Relaxed surfaces of HfSi7Ru8 (P4/mmm)

Miller indices refer to the conventional cell with roughly a = 4.2 Å, c = 11.9 Å. A slab's termination, or an adsorbate's site, needn't be the most stable one. Unless it was free, the lattice is the bulk crystal's, which may come from another functional.

A (100) slab (3 Hf, 24 Ru and 21 Si atoms), relaxed in r2SCAN with the first 24 atoms held:
48
Lattice="4.1573 0 0 0 11.9393 0 0 0 25.3933" pbc="T T F"
Ru 0 1.609 6.234
Si 2.079 3.086 6.215
Si 2.079 8.853 6.215
Ru 0 10.33 6.234
Si 2.079 0 6.266
Si 2.079 5.97 6.278
Ru 0 4.516 6.385
Ru 0 7.424 6.385
Hf 0 0 8.276
Ru 2.079 1.647 8.339
Si 0 3.031 8.266
Si 0 5.97 8.323
Si 0 8.908 8.266
Ru 2.079 10.292 8.339
Ru 2.079 4.511 8.403
Ru 2.079 7.429 8.403
Si 2.079 0 10.407
Ru 0 1.656 10.407
Si 2.079 3.049 10.407
Ru 0 4.522 10.407
Si 2.079 5.97 10.407
Ru 0 7.417 10.407
Si 2.079 8.89 10.407
Ru 0 10.283 10.407
Hf 0 0 12.513
Ru 2.079 1.652 12.482
Si 0 3.033 12.483
Ru 2.079 4.519 12.456
Si 0 5.97 12.46
Ru 2.079 7.42 12.456
Si 0 8.906 12.483
Ru 2.079 10.287 12.482
Si 2.079 3.058 14.544
Ru 0 4.496 14.459
Si 2.079 5.97 14.547
Ru 0 7.443 14.459
Si 2.079 8.882 14.544
Ru 0 1.59 14.586
Ru 0 10.35 14.586
Si 2.079 0 14.719
Ru 2.079 1.687 16.531
Ru 2.079 4.532 16.48
Ru 2.079 7.407 16.48
Ru 2.079 10.252 16.531
Si 0 5.97 16.647
Si 0 3.075 16.707
Si 0 8.864 16.707
Hf 0 0 16.866

A (100) slab (3 Hf, 24 Ru and 21 Si atoms), relaxed in r2SCAN with the first 24 atoms held:
48
Lattice="4.1573 0 0 0 11.9393 0 0 0 25.3933" pbc="T T F"
Hf 0 0 6.034
Si 0 3.066 6.183
Si 0 5.97 6.228
Si 0 8.873 6.183
Ru 2.079 1.684 6.362
Ru 2.079 4.529 6.394
Ru 2.079 7.41 6.394
Ru 2.079 10.255 6.362
Si 2.079 0 8.184
Ru 0 1.585 8.311
Si 2.079 3.054 8.34
Si 2.079 5.97 8.322
Si 2.079 8.886 8.34
Ru 0 10.354 8.311
Ru 0 4.496 8.411
Ru 0 7.444 8.411
Hf 0 0 10.407
Ru 2.079 1.656 10.407
Si 0 3.063 10.407
Ru 2.079 4.522 10.407
Si 0 5.97 10.407
Ru 2.079 7.417 10.407
Si 0 8.876 10.407
Ru 2.079 10.283 10.407
Si 2.079 0 12.499
Ru 0 1.652 12.497
Si 2.079 3.042 12.469
Ru 0 4.518 12.456
Si 2.079 5.97 12.468
Ru 0 7.421 12.456
Si 2.079 8.897 12.469
Ru 0 10.287 12.497
Ru 2.079 4.51 14.468
Si 0 5.97 14.548
Ru 2.079 7.429 14.468
Hf 0 0 14.628
Ru 2.079 1.647 14.558
Si 0 3.031 14.621
Si 0 8.909 14.621
Ru 2.079 10.292 14.558
Ru 0 4.52 16.491
Ru 0 7.419 16.491
Si 2.079 0 16.629
Si 2.079 5.97 16.6
Ru 0 1.615 16.662
Si 2.079 3.096 16.672
Si 2.079 8.843 16.672
Ru 0 10.324 16.662

A (100) slab with C added as an adsorbate (1 C, 6 Hf, 48 Ru and 42 Si atoms), relaxed in r2SCAN with the first 48 atoms held:
97
Lattice="8.3147 0 0 0 11.9393 0 0 0 25.3933" pbc="T T F"
Ru 0 1.609 6.234
Ru 4.157 1.609 6.234
Si 2.079 3.086 6.215
Si 6.236 3.086 6.215
Si 2.079 8.853 6.215
Si 6.236 8.853 6.215
Ru 0 10.33 6.234
Ru 4.157 10.33 6.234
Si 2.079 0 6.266
Si 6.236 0 6.266
Si 2.079 5.97 6.278
Si 6.236 5.97 6.278
Ru 0 4.516 6.385
Ru 4.157 4.516 6.385
Ru 0 7.424 6.385
Ru 4.157 7.424 6.385
Hf 0 0 8.276
Hf 4.157 0 8.276
Ru 2.079 1.647 8.339
Ru 6.236 1.647 8.339
Si 0 3.031 8.266
Si 4.157 3.031 8.266
Si 0 5.97 8.323
Si 4.157 5.97 8.323
Si 0 8.908 8.266
Si 4.157 8.908 8.266
Ru 2.079 10.292 8.339
Ru 6.236 10.292 8.339
Ru 2.079 4.511 8.403
Ru 6.236 4.511 8.403
Ru 2.079 7.429 8.403
Ru 6.236 7.429 8.403
Si 2.079 0 10.407
Si 6.236 0 10.407
Ru 0 1.656 10.407
Ru 4.157 1.656 10.407
Si 2.079 3.049 10.407
Si 6.236 3.049 10.407
Ru 0 4.522 10.407
Ru 4.157 4.522 10.407
Si 2.079 5.97 10.407
Si 6.236 5.97 10.407
Ru 0 7.417 10.407
Ru 4.157 7.417 10.407
Si 2.079 8.89 10.407
Si 6.236 8.89 10.407
Ru 0 10.283 10.407
Ru 4.157 10.283 10.407
Ru 6.236 4.512 12.446
Ru 6.236 7.427 12.446
Hf 0.022 0 12.523
Hf 4.136 0 12.523
Ru 6.236 1.639 12.51
Ru 2.079 1.665 12.463
Si 0.003 3.027 12.484
Si 4.155 3.027 12.484
Ru 2.079 4.525 12.459
Si 4.159 5.97 12.454
Si 8.313 5.97 12.454
Ru 2.079 7.415 12.459
Si 0.003 8.913 12.484
Si 4.155 8.913 12.484
Ru 2.079 10.275 12.463
Ru 6.236 10.3 12.51
Si 2.079 3.078 14.53
Si 6.236 3.077 14.516
Ru 4.17 4.498 14.453
Ru 8.302 4.498 14.453
Si 2.079 5.97 14.518
Si 6.236 5.97 14.54
Ru 4.17 7.441 14.453
Ru 8.302 7.441 14.453
Si 2.079 8.862 14.53
Si 6.236 8.863 14.516
Ru 0.045 1.588 14.616
Ru 4.112 1.588 14.616
Ru 0.045 10.351 14.616
Ru 4.112 10.351 14.616
Si 6.236 0 14.676
Si 2.079 0 14.812
Ru 2.079 4.567 16.449
Ru 2.079 7.372 16.449
Ru 6.236 1.778 16.512
Ru 6.236 4.537 16.478
Ru 6.236 7.402 16.478
Ru 6.236 10.161 16.512
Ru 2.079 1.812 16.639
Si 4.164 5.97 16.614
Si 8.308 5.97 16.614
Ru 2.079 10.127 16.639
Si 0.006 3.097 16.731
Si 4.151 3.097 16.731
Si 0.006 8.842 16.731
Si 4.151 8.842 16.731
Hf 4.334 0 16.898
Hf 8.138 0 16.898
C 2.079 0 17.222

A (100) slab with C added as an adsorbate (1 C, 6 Hf, 48 Ru and 42 Si atoms), relaxed in r2SCAN with the first 48 atoms held:
97
Lattice="8.3147 0 0 0 11.9393 0 0 0 25.3933" pbc="T T F"
Ru 0 1.609 6.234
Ru 4.157 1.609 6.234
Si 2.079 3.086 6.215
Si 6.236 3.086 6.215
Si 2.079 8.853 6.215
Si 6.236 8.853 6.215
Ru 0 10.33 6.234
Ru 4.157 10.33 6.234
Si 2.079 0 6.266
Si 6.236 0 6.266
Si 2.079 5.97 6.278
Si 6.236 5.97 6.278
Ru 0 4.516 6.385
Ru 4.157 4.516 6.385
Ru 0 7.424 6.385
Ru 4.157 7.424 6.385
Hf 0 0 8.276
Hf 4.157 0 8.276
Ru 2.079 1.647 8.339
Ru 6.236 1.647 8.339
Si 0 3.031 8.266
Si 4.157 3.031 8.266
Si 0 5.97 8.323
Si 4.157 5.97 8.323
Si 0 8.908 8.266
Si 4.157 8.908 8.266
Ru 2.079 10.292 8.339
Ru 6.236 10.292 8.339
Ru 2.079 4.511 8.403
Ru 6.236 4.511 8.403
Ru 2.079 7.429 8.403
Ru 6.236 7.429 8.403
Si 2.079 0 10.407
Si 6.236 0 10.407
Ru 0 1.656 10.407
Ru 4.157 1.656 10.407
Si 2.079 3.049 10.407
Si 6.236 3.049 10.407
Ru 0 4.522 10.407
Ru 4.157 4.522 10.407
Si 2.079 5.97 10.407
Si 6.236 5.97 10.407
Ru 0 7.417 10.407
Ru 4.157 7.417 10.407
Si 2.079 8.89 10.407
Si 6.236 8.89 10.407
Ru 0 10.283 10.407
Ru 4.157 10.283 10.407
Si 0 5.972 12.441
Ru 2.081 7.421 12.446
Ru 6.233 7.421 12.446
Hf 0 0.002 12.531
Hf 4.157 0.006 12.517
Ru 2.072 1.649 12.492
Ru 6.243 1.649 12.492
Si 0 3.01 12.516
Si 4.157 3.03 12.485
Ru 2.063 4.517 12.459
Ru 6.251 4.517 12.459
Si 4.157 5.966 12.457
Si 0 8.907 12.475
Si 4.157 8.921 12.477
Ru 2.074 10.291 12.473
Ru 6.24 10.291 12.473
Ru 4.157 4.503 14.437
Ru 0 7.422 14.439
Ru 4.157 7.455 14.444
Ru 0 4.486 14.478
Si 2.092 5.972 14.525
Si 6.223 5.972 14.525
Si 2.075 8.876 14.508
Si 6.24 8.876 14.508
Ru 0 1.552 14.637
Ru 4.157 1.613 14.593
Si 2.084 3.044 14.57
Si 6.231 3.044 14.57
Ru 0 10.328 14.596
Ru 4.157 10.367 14.571
Si 2.083 11.929 14.746
Si 6.232 11.929 14.746
Ru 2.058 1.668 16.543
Ru 6.257 1.668 16.543
Ru 2.132 4.566 16.47
Ru 6.183 4.566 16.47
Ru 2.074 7.421 16.456
Ru 6.241 7.421 16.456
Ru 2.121 10.191 16.518
Ru 6.194 10.191 16.518
Si 4.157 3.004 16.666
Si 0 6.069 16.652
Si 4.157 6.086 16.65
Si 0 8.805 16.714
Si 4.157 8.817 16.748
Si 0 3.546 16.781
Hf 4.157 0.017 16.872
C 0 1.757 17.038
Hf 0 11.596 17.031

A (100) slab with O added as an adsorbate (6 Hf, 1 O, 48 Ru and 42 Si atoms), relaxed in r2SCAN with the first 48 atoms held:
97
Lattice="8.3147 0 0 0 11.9393 0 0 0 25.3933" pbc="T T F"
Ru 0 1.609 6.234
Ru 4.157 1.609 6.234
Si 2.079 3.086 6.215
Si 6.236 3.086 6.215
Si 2.079 8.853 6.215
Si 6.236 8.853 6.215
Ru 0 10.33 6.234
Ru 4.157 10.33 6.234
Si 2.079 0 6.266
Si 6.236 0 6.266
Si 2.079 5.97 6.278
Si 6.236 5.97 6.278
Ru 0 4.516 6.385
Ru 4.157 4.516 6.385
Ru 0 7.424 6.385
Ru 4.157 7.424 6.385
Hf 0 0 8.276
Hf 4.157 0 8.276
Ru 2.079 1.647 8.339
Ru 6.236 1.647 8.339
Si 0 3.031 8.266
Si 4.157 3.031 8.266
Si 0 5.97 8.323
Si 4.157 5.97 8.323
Si 0 8.908 8.266
Si 4.157 8.908 8.266
Ru 2.079 10.292 8.339
Ru 6.236 10.292 8.339
Ru 2.079 4.511 8.403
Ru 6.236 4.511 8.403
Ru 2.079 7.429 8.403
Ru 6.236 7.429 8.403
Si 2.079 0 10.407
Si 6.236 0 10.407
Ru 0 1.656 10.407
Ru 4.157 1.656 10.407
Si 2.079 3.049 10.407
Si 6.236 3.049 10.407
Ru 0 4.522 10.407
Ru 4.157 4.522 10.407
Si 2.079 5.97 10.407
Si 6.236 5.97 10.407
Ru 0 7.417 10.407
Ru 4.157 7.417 10.407
Si 2.079 8.89 10.407
Si 6.236 8.89 10.407
Ru 0 10.283 10.407
Ru 4.157 10.283 10.407
Hf 4.175 0 12.516
Hf 8.297 0 12.516
Ru 2.079 1.639 12.483
Ru 6.236 1.66 12.491
Si 4.16 3.03 12.483
Si 8.312 3.03 12.483
Ru 2.079 4.516 12.454
Ru 6.236 4.517 12.455
Si 4.164 5.97 12.451
Si 8.309 5.97 12.451
Ru 2.079 7.423 12.454
Ru 6.236 7.422 12.455
Si 4.16 8.909 12.483
Si 8.312 8.909 12.483
Ru 2.079 10.3 12.483
Ru 6.236 10.28 12.491
Si 2.079 3.065 14.503
Ru 4.162 4.503 14.454
Ru 8.31 4.503 14.454
Si 2.079 5.97 14.531
Si 6.236 5.97 14.521
Ru 4.162 7.437 14.454
Ru 8.31 7.436 14.454
Si 2.079 8.874 14.503
Ru 0.003 1.588 14.6
Ru 4.154 1.588 14.6
Si 6.236 3.033 14.572
Si 6.236 8.906 14.572
Ru 0.003 10.352 14.6
Ru 4.154 10.352 14.6
Si 2.079 0 14.66
Si 6.236 0 14.774
Ru 2.079 4.52 16.446
Ru 2.079 7.419 16.446
Ru 2.079 1.854 16.546
Ru 6.236 4.552 16.475
Ru 6.236 7.387 16.475
Ru 2.079 10.085 16.546
Ru 6.236 1.653 16.574
Si 0.039 5.97 16.601
Si 4.119 5.97 16.602
Ru 6.236 10.286 16.574
Si 4.225 3.083 16.697
Si 8.248 3.083 16.697
Si 4.225 8.856 16.697
Si 8.248 8.856 16.697
Hf 0.139 0 16.9
Hf 4.018 0 16.9
O 2.079 0 17.774

A (100) slab with O added as an adsorbate (6 Hf, 1 O, 48 Ru and 42 Si atoms), relaxed in r2SCAN with the first 48 atoms held:
97
Lattice="8.3147 0 0 0 11.9393 0 0 0 25.3933" pbc="T T F"
Ru 0 1.609 6.234
Ru 4.157 1.609 6.234
Si 2.079 3.086 6.215
Si 6.236 3.086 6.215
Si 2.079 8.853 6.215
Si 6.236 8.853 6.215
Ru 0 10.33 6.234
Ru 4.157 10.33 6.234
Si 2.079 0 6.266
Si 6.236 0 6.266
Si 2.079 5.97 6.278
Si 6.236 5.97 6.278
Ru 0 4.516 6.385
Ru 4.157 4.516 6.385
Ru 0 7.424 6.385
Ru 4.157 7.424 6.385
Hf 0 0 8.276
Hf 4.157 0 8.276
Ru 2.079 1.647 8.339
Ru 6.236 1.647 8.339
Si 0 3.031 8.266
Si 4.157 3.031 8.266
Si 0 5.97 8.323
Si 4.157 5.97 8.323
Si 0 8.908 8.266
Si 4.157 8.908 8.266
Ru 2.079 10.292 8.339
Ru 6.236 10.292 8.339
Ru 2.079 4.511 8.403
Ru 6.236 4.511 8.403
Ru 2.079 7.429 8.403
Ru 6.236 7.429 8.403
Si 2.079 0 10.407
Si 6.236 0 10.407
Ru 0 1.656 10.407
Ru 4.157 1.656 10.407
Si 2.079 3.049 10.407
Si 6.236 3.049 10.407
Ru 0 4.522 10.407
Ru 4.157 4.522 10.407
Si 2.079 5.97 10.407
Si 6.236 5.97 10.407
Ru 0 7.417 10.407
Ru 4.157 7.417 10.407
Si 2.079 8.89 10.407
Si 6.236 8.89 10.407
Ru 0 10.283 10.407
Ru 4.157 10.283 10.407
Ru 2.078 7.42 12.45
Ru 6.236 7.42 12.45
Hf 4.157 0.003 12.515
Ru 2.075 1.649 12.488
Ru 6.24 1.649 12.488
Si 0 3.027 12.486
Si 4.157 3.028 12.49
Ru 2.088 4.517 12.458
Ru 6.227 4.517 12.458
Si 0 5.971 12.456
Si 4.157 5.966 12.459
Si 0 8.907 12.483
Si 4.157 8.907 12.479
Ru 2.078 10.289 12.476
Ru 6.237 10.289 12.476
Hf 0 11.938 12.515
Ru 0 4.503 14.432
Ru 4.157 7.437 14.449
Ru 4.157 4.502 14.477
Si 2.076 5.964 14.538
Si 6.239 5.964 14.538
Ru 0 7.436 14.453
Si 2.078 8.875 14.534
Si 6.237 8.875 14.534
Ru 0 1.584 14.615
Ru 4.157 1.6 14.596
Si 2.075 3.042 14.553
Si 6.24 3.042 14.553
Ru 0 10.336 14.579
Ru 4.157 10.345 14.575
Si 2.073 11.914 14.72
Si 6.242 11.914 14.72
Ru 2.122 1.639 16.539
Ru 6.193 1.639 16.539
Ru 2.048 4.511 16.473
Ru 6.267 4.511 16.473
Ru 2.081 7.401 16.473
Ru 6.234 7.401 16.473
Ru 2.091 10.231 16.526
Ru 6.224 10.231 16.526
Si 0 6.011 16.643
Si 4.157 5.975 16.616
Si 4.157 3.046 16.688
Si 0 3.116 16.706
Si 4.157 8.841 16.704
Si 0 8.877 16.731
Hf 0 11.874 16.925
Hf 4.157 11.907 16.869
O 0 1.817 17.839

A (114) slab (5 Hf, 40 Ru and 35 Si atoms), relaxed in r2SCAN:
80
Lattice="5.8794 0 0 0 16.7575 0 0 0 23.6072" pbc="T T F"
Hf 0 8.616 7.361
Si 2.94 8.513 7.503
Si 0 4.263 7.589
Si 2.94 4.28 7.576
Ru 1.459 6.32 7.565
Ru 4.42 6.32 7.565
Si 0 0.144 7.693
Si 2.94 0.128 7.713
Si 0 12.773 7.684
Si 2.94 12.872 7.66
Ru 1.468 2.166 7.763
Ru 4.411 2.166 7.763
Ru 1.543 10.827 7.753
Ru 4.336 10.827 7.753
Ru 1.461 14.857 7.805
Ru 4.419 14.857 7.805
Si 0 6.446 9.541
Hf 2.94 6.459 9.646
Si 0 10.728 9.609
Si 0 2.208 9.699
Si 2.94 2.203 9.709
Ru 1.482 4.232 9.665
Ru 4.397 4.232 9.665
Ru 1.442 8.658 9.691
Ru 4.438 8.658 9.691
Si 2.94 10.706 9.709
Ru 1.47 0.128 9.827
Ru 4.41 0.128 9.827
Ru 1.464 12.809 9.827
Ru 4.415 12.809 9.827
Si 0 14.846 9.752
Si 2.94 14.846 9.751
Si 0 8.609 11.725
Si 2.94 8.617 11.736
Ru 1.47 10.66 11.744
Ru 4.409 10.66 11.744
Ru 1.466 2.164 11.755
Ru 4.414 2.164 11.755
Hf 0 4.381 11.804
Si 2.94 4.381 11.804
Si 0 12.76 11.804
Si 2.94 12.76 11.804
Si 2.94 0.145 11.871
Si 0 0.152 11.882
Ru 1.466 6.597 11.852
Ru 4.414 6.597 11.852
Ru 1.47 14.859 11.863
Ru 4.409 14.859 11.863
Ru 1.47 8.634 13.78
Ru 4.41 8.634 13.78
Ru 1.464 12.71 13.78
Ru 4.415 12.71 13.78
Ru 1.442 0.104 13.916
Ru 4.438 0.104 13.916
Ru 1.482 4.529 13.942
Ru 4.397 4.529 13.942
Si 0 6.554 13.908
Si 2.94 6.559 13.898
Si 0 10.674 13.855
Si 2.94 10.673 13.857
Si 2.94 14.813 13.899
Hf 2.94 2.303 13.961
Si 0 14.791 13.998
Si 0 2.316 14.066
Ru 1.468 6.596 15.844
Ru 4.411 6.596 15.844
Ru 1.461 10.662 15.802
Ru 4.419 10.662 15.802
Si 0 8.618 15.914
Si 2.94 8.633 15.894
Si 2.94 12.647 15.947
Si 0 12.746 15.923
Ru 1.543 14.692 15.854
Ru 4.336 14.692 15.854
Ru 1.459 2.442 16.042
Ru 4.42 2.442 16.042
Si 0 4.499 16.018
Si 2.94 4.482 16.031
Si 2.94 0.249 16.104
Hf 0 0.146 16.246

A (114) slab with C added as an adsorbate (1 C, 10 Hf, 80 Ru and 70 Si atoms), relaxed in r2SCAN with the first 96 atoms held:
161
Lattice="11.7587 0 0 0 16.7575 0 0 0 23.6072" pbc="T T F"
Hf 0 8.616 6.111
Hf 5.879 8.616 6.111
Si 0 4.263 6.339
Si 2.94 4.28 6.326
Si 5.879 4.263 6.339
Si 8.819 4.28 6.326
Ru 1.459 6.32 6.315
Ru 4.42 6.32 6.315
Ru 7.339 6.32 6.315
Ru 10.299 6.32 6.315
Si 2.94 8.513 6.253
Si 8.819 8.513 6.253
Si 0 0.144 6.443
Si 5.879 0.144 6.443
Si 0 12.773 6.434
Si 5.879 12.773 6.434
Si 2.94 12.872 6.41
Si 8.819 12.872 6.41
Si 2.94 0.128 6.463
Si 8.819 0.128 6.463
Ru 1.468 2.166 6.513
Ru 4.411 2.166 6.513
Ru 7.348 2.166 6.513
Ru 10.29 2.166 6.513
Ru 1.543 10.827 6.503
Ru 4.336 10.827 6.503
Ru 7.423 10.827 6.503
Ru 10.215 10.827 6.503
Ru 1.461 14.857 6.555
Ru 4.419 14.857 6.555
Ru 7.34 14.857 6.555
Ru 10.298 14.857 6.555
Si 0 6.446 8.291
Si 5.879 6.446 8.291
Si 0 2.208 8.449
Si 5.879 2.208 8.449
Ru 1.482 4.232 8.415
Ru 4.397 4.232 8.415
Ru 7.362 4.232 8.415
Ru 10.276 4.232 8.415
Hf 2.94 6.459 8.396
Hf 8.819 6.459 8.396
Ru 1.442 8.658 8.441
Ru 4.438 8.658 8.441
Ru 7.321 8.658 8.441
Ru 10.317 8.658 8.441
Si 0 10.728 8.359
Si 5.879 10.728 8.359
Si 2.94 2.203 8.459
Si 8.819 2.203 8.459
Si 2.94 10.706 8.459
Si 8.819 10.706 8.459
Si 0 14.846 8.502
Si 2.94 14.846 8.501
Si 5.879 14.846 8.502
Si 8.819 14.846 8.501
Ru 1.47 0.128 8.577
Ru 4.41 0.128 8.577
Ru 7.349 0.128 8.577
Ru 10.289 0.128 8.577
Ru 1.464 12.809 8.577
Ru 4.415 12.809 8.577
Ru 7.344 12.809 8.577
Ru 10.294 12.809 8.577
Ru 1.466 2.164 10.505
Ru 4.414 2.164 10.505
Ru 7.345 2.164 10.505
Ru 10.293 2.164 10.505
Si 0 8.609 10.475
Si 2.94 8.617 10.486
Si 5.879 8.609 10.475
Si 8.819 8.617 10.486
Ru 1.47 10.66 10.494
Ru 4.409 10.66 10.494
Ru 7.349 10.66 10.494
Ru 10.289 10.66 10.494
Si 2.94 0.145 10.621
Si 8.819 0.145 10.621
Si 0 0.152 10.632
Si 5.879 0.152 10.632
Hf 0 4.381 10.554
Si 2.94 4.381 10.554
Hf 5.879 4.381 10.554
Si 8.819 4.381 10.554
Ru 1.466 6.597 10.602
Ru 4.414 6.597 10.602
Ru 7.345 6.597 10.602
Ru 10.293 6.597 10.602
Si 0 12.76 10.554
Si 2.94 12.76 10.554
Si 5.879 12.76 10.554
Si 8.819 12.76 10.554
Ru 1.47 14.859 10.613
Ru 4.409 14.859 10.613
Ru 7.349 14.859 10.613
Ru 10.289 14.859 10.613
Ru 1.487 8.649 12.504
Ru 10.304 8.645 12.539
Ru 7.358 8.653 12.498
Ru 1.473 12.695 12.524
Ru 4.427 12.693 12.508
Ru 7.357 12.719 12.542
Ru 10.301 12.721 12.511
Ru 4.414 0.046 12.604
Si 2.93 6.573 12.645
Si 8.829 6.574 12.637
Si 11.75 6.557 12.636
Ru 4.423 8.626 12.555
Si 2.936 10.671 12.604
Si 5.881 10.672 12.602
Si 8.812 10.681 12.593
Si 11.754 10.677 12.602
Si 2.929 14.768 12.638
Ru 1.42 0.112 12.68
Ru 7.288 0.136 12.67
Ru 10.299 0.109 12.671
Hf 8.832 2.312 12.715
Ru 1.456 4.491 12.731
Ru 4.363 4.542 12.653
Ru 10.275 4.532 12.688
Ru 7.364 4.555 12.709
Si 5.891 6.56 12.65
Si 5.882 14.788 12.744
Si 8.783 14.837 12.663
Si 11.722 14.788 12.729
Si 0.033 2.304 12.808
Hf 3.044 2.274 12.825
Si 5.908 2.373 12.811
Ru 7.338 10.651 14.547
Ru 10.26 10.718 14.545
Ru 4.438 6.543 14.588
Ru 10.303 6.59 14.587
Ru 1.416 6.694 14.575
Ru 7.39 6.713 14.585
Si 2.989 8.623 14.62
Si 5.831 8.623 14.648
Ru 1.444 10.642 14.555
Ru 4.41 10.679 14.553
Ru 1.477 14.639 14.594
Ru 4.327 14.618 14.59
Ru 10.176 14.683 14.601
Ru 7.367 14.761 14.609
Si 8.9 8.674 14.666
Si 11.637 8.684 14.712
Si 2.896 12.637 14.705
Si 5.947 12.733 14.695
Si 11.712 12.724 14.657
Ru 7.328 2.459 14.79
Ru 10.352 2.475 14.793
Si 0.005 4.513 14.795
Si 8.83 4.512 14.806
Si 8.702 12.689 14.75
Si 2.851 16.58 14.812
Si 8.698 0.252 14.859
Ru 1.624 2.38 14.896
Si 2.687 4.731 14.85
Hf 11.668 0.12 14.991
Hf 5.596 0.37 14.953
Si 6.252 4.684 14.987
Ru 4.386 3.216 15.125
C 3.505 1.51 15.261

A (114) slab with C added as an adsorbate (1 C, 10 Hf, 80 Ru and 70 Si atoms), relaxed in r2SCAN with the first 96 atoms held:
161
Lattice="11.7587 0 0 0 16.7575 0 0 0 23.6072" pbc="T T F"
Hf 0 8.616 6.111
Hf 5.879 8.616 6.111
Si 0 4.263 6.339
Si 2.94 4.28 6.326
Si 5.879 4.263 6.339
Si 8.819 4.28 6.326
Ru 1.459 6.32 6.315
Ru 4.42 6.32 6.315
Ru 7.339 6.32 6.315
Ru 10.299 6.32 6.315
Si 2.94 8.513 6.253
Si 8.819 8.513 6.253
Si 0 0.144 6.443
Si 5.879 0.144 6.443
Si 0 12.773 6.434
Si 5.879 12.773 6.434
Si 2.94 12.872 6.41
Si 8.819 12.872 6.41
Si 2.94 0.128 6.463
Si 8.819 0.128 6.463
Ru 1.468 2.166 6.513
Ru 4.411 2.166 6.513
Ru 7.348 2.166 6.513
Ru 10.29 2.166 6.513
Ru 1.543 10.827 6.503
Ru 4.336 10.827 6.503
Ru 7.423 10.827 6.503
Ru 10.215 10.827 6.503
Ru 1.461 14.857 6.555
Ru 4.419 14.857 6.555
Ru 7.34 14.857 6.555
Ru 10.298 14.857 6.555
Si 0 6.446 8.291
Si 5.879 6.446 8.291
Si 0 2.208 8.449
Si 5.879 2.208 8.449
Ru 1.482 4.232 8.415
Ru 4.397 4.232 8.415
Ru 7.362 4.232 8.415
Ru 10.276 4.232 8.415
Hf 2.94 6.459 8.396
Hf 8.819 6.459 8.396
Ru 1.442 8.658 8.441
Ru 4.438 8.658 8.441
Ru 7.321 8.658 8.441
Ru 10.317 8.658 8.441
Si 0 10.728 8.359
Si 5.879 10.728 8.359
Si 2.94 2.203 8.459
Si 8.819 2.203 8.459
Si 2.94 10.706 8.459
Si 8.819 10.706 8.459
Si 0 14.846 8.502
Si 2.94 14.846 8.501
Si 5.879 14.846 8.502
Si 8.819 14.846 8.501
Ru 1.47 0.128 8.577
Ru 4.41 0.128 8.577
Ru 7.349 0.128 8.577
Ru 10.289 0.128 8.577
Ru 1.464 12.809 8.577
Ru 4.415 12.809 8.577
Ru 7.344 12.809 8.577
Ru 10.294 12.809 8.577
Ru 1.466 2.164 10.505
Ru 4.414 2.164 10.505
Ru 7.345 2.164 10.505
Ru 10.293 2.164 10.505
Si 0 8.609 10.475
Si 2.94 8.617 10.486
Si 5.879 8.609 10.475
Si 8.819 8.617 10.486
Ru 1.47 10.66 10.494
Ru 4.409 10.66 10.494
Ru 7.349 10.66 10.494
Ru 10.289 10.66 10.494
Si 2.94 0.145 10.621
Si 8.819 0.145 10.621
Si 0 0.152 10.632
Si 5.879 0.152 10.632
Hf 0 4.381 10.554
Si 2.94 4.381 10.554
Hf 5.879 4.381 10.554
Si 8.819 4.381 10.554
Ru 1.466 6.597 10.602
Ru 4.414 6.597 10.602
Ru 7.345 6.597 10.602
Ru 10.293 6.597 10.602
Si 0 12.76 10.554
Si 2.94 12.76 10.554
Si 5.879 12.76 10.554
Si 8.819 12.76 10.554
Ru 1.47 14.859 10.613
Ru 4.409 14.859 10.613
Ru 7.349 14.859 10.613
Ru 10.289 14.859 10.613
Ru 1.466 8.632 12.532
Ru 4.407 8.642 12.527
Ru 7.35 8.642 12.528
Ru 10.29 8.632 12.53
Ru 1.464 12.709 12.526
Ru 4.414 12.707 12.53
Ru 7.344 12.708 12.53
Ru 10.295 12.709 12.527
Si 2.937 6.561 12.638
Si 5.879 6.575 12.645
Si 8.822 6.561 12.638
Si -0.001 10.671 12.601
Si 2.94 10.675 12.604
Si 5.879 10.671 12.607
Si 8.819 10.675 12.604
Si 2.936 14.807 12.638
Si 8.822 14.807 12.638
Ru 1.439 0.103 12.669
Ru 4.44 0.121 12.674
Ru 7.319 0.121 12.673
Ru 10.321 0.103 12.668
Hf 2.923 2.295 12.705
Hf 8.837 2.295 12.704
Ru 1.482 4.521 12.692
Ru 4.398 4.498 12.713
Ru 7.361 4.497 12.713
Ru 10.277 4.521 12.692
Si 0 6.558 12.657
Si 0 14.785 12.739
Si 5.879 14.786 12.745
Si 0.001 2.314 12.809
Si 5.88 2.304 12.754
Ru 1.458 10.666 14.548
Ru 10.3 10.663 14.548
Ru 1.469 6.591 14.588
Ru 4.402 6.62 14.581
Ru 7.359 6.617 14.581
Ru 10.291 6.593 14.589
Si 2.912 8.644 14.646
Si 8.844 8.644 14.647
Ru 4.414 10.664 14.555
Ru 7.345 10.667 14.555
Ru 1.534 14.683 14.599
Ru 4.32 14.693 14.594
Ru 7.438 14.693 14.594
Ru 10.222 14.684 14.598
Si 5.88 4.657 14.708
Si 0.002 8.626 14.667
Si 5.882 8.627 14.653
Si 2.935 12.645 14.729
Si 8.827 12.645 14.731
Si 5.879 12.746 14.658
Si 11.756 12.737 14.672
Si 2.907 0.19 14.813
Si 8.852 0.189 14.812
Ru 1.469 2.421 14.792
Ru 10.291 2.423 14.792
Si 0 4.491 14.766
Si 2.912 4.507 14.796
Si 8.847 4.509 14.798
Ru 4.497 2.517 14.894
Ru 7.262 2.518 14.896
Hf 0 0.131 15.015
Hf 5.879 0.064 15.027
C 5.882 2.153 16.095
